Relaxed crystal structures

Be2V(PO4)2 (P-3), relaxed in r2SCAN+U:
{"group": "P-3", "cell": {"a": 4.74, "c": 6.814}, "sites": [["V", "1a", 0, 0, 0], ["P", "2d", "1/3", "2/3", 0.2746], ["Be", "2d", "1/3", "2/3", 0.7224], ["O", "2d", "1/3", "2/3", 0.4931], ["O", "6g", 0.3656, 0.3782, 0.1928]]}

VSi2B2O8 (P-3), relaxed in r2SCAN+U:
{"group": "P-3", "cell": {"a": 4.661, "c": 6.772}, "sites": [["V", "1a", 0, 0, 0], ["Si", "2d", "1/3", "2/3", 0.2861], ["B", "2d", "1/3", "2/3", 0.7268], ["O", "2d", "1/3", "2/3", 0.5181], ["O", "6g", 0.3861, 0.3685, 0.1963]]}

Al2VSi2O8 (P-3), relaxed in r2SCAN+U:
{"group": "P-3", "cell": {"a": 5.006, "c": 7.036}, "sites": [["V", "1a", 0, 0, 0], ["Si", "2d", "1/3", "2/3", 0.2624], ["Al", "2d", "1/3", "2/3", 0.7291], ["O", "2d", "1/3", "2/3", 0.4872], ["O", "6g", 0.3543, 0.3695, 0.1822]]}

BeAlVSiO4(PO4) (P3), relaxed in r2SCAN+U:
{"group": "P3", "cell": {"a": 4.903, "c": 6.966}, "sites": [["V", "1a", 0, 0, 0.985], ["P", "1b", "1/3", "2/3", 0.2919], ["O", "1b", "1/3", "2/3", 0.5041], ["Be", "1b", "1/3", "2/3", 0.7569], ["Al", "1c", "2/3", "1/3", 0.2896], ["O", "1c", "2/3", "1/3", 0.526], ["Si", "1c", "2/3", "1/3", 0.7538], ["O", "3d", 0.3533, 0.3833, 0.2036], ["O", "3d", 0.6294, 0.6289, 0.8299]]}

Be2V(PO4)2 (P-3c1), relaxed in r2SCAN+U:
{"group": "P-3c1", "cell": {"a": 4.741, "c": 13.627}, "sites": [["V", "2b", 0, 0, 0], ["P", "4d", "1/3", "2/3", 0.1373], ["Be", "4d", "1/3", "2/3", 0.3612], ["O", "4d", "1/3", "2/3", 0.2466], ["O", "12g", 0.3656, 0.3782, 0.0964]]}

Be2V(PO4)2 (P21/c), relaxed in r2SCAN+U:
{"group": "P2_1/a", "cell": {"a": 8.328, "b": 8.241, "c": 7.883, "beta": 90.68}, "sites": [["V", "4e", 0.4057, 0.0802, 0.2473], ["Be", "4e", 0.2669, 0.4184, 0.0733], ["Be", "4e", 0.0356, 0.213, 0.5773], ["P", "4e", 0.2639, 0.4149, 0.4319], ["P", "4e", 0.0379, 0.2163, 0.9311], ["O", "4e", 0.159, 0.0861, 0.9792], ["O", "4e", 0.1577, 0.074, 0.5263], ["O", "4e", 0.1236, 0.3844, 0.9348], ["O", "4e", 0.1334, 0.3867, 0.5676], ["O", "4e", 0.4081, 0.2782, 0.0711], ["O", "4e", 0.3921, 0.2789, 0.4298], ["O", "4e", -0.0409, 0.1919, 0.759], ["O", "4e", 0.1737, 0.411, 0.2579]]}

Be2V(PO4)2 (P21/c), relaxed in r2SCAN+U:
{"group": "P2_1/n", "cell": {"a": 6.924, "b": 8.064, "c": 4.712, "beta": 96.52}, "sites": [["V", "2d", 0, 0, 0.5], ["Be", "4e", 0.6126, 0.1118, 0.0614], ["P", "4e", 0.188, 0.2055, 0.0388], ["O", "4e", 0.0135, 0.135, 0.8646], ["O", "4e", 0.1435, 0.2349, 0.348], ["O", "4e", 0.2357, 0.3682, 0.882], ["O", "4e", 0.3659, 0.0825, 0.0506]]}
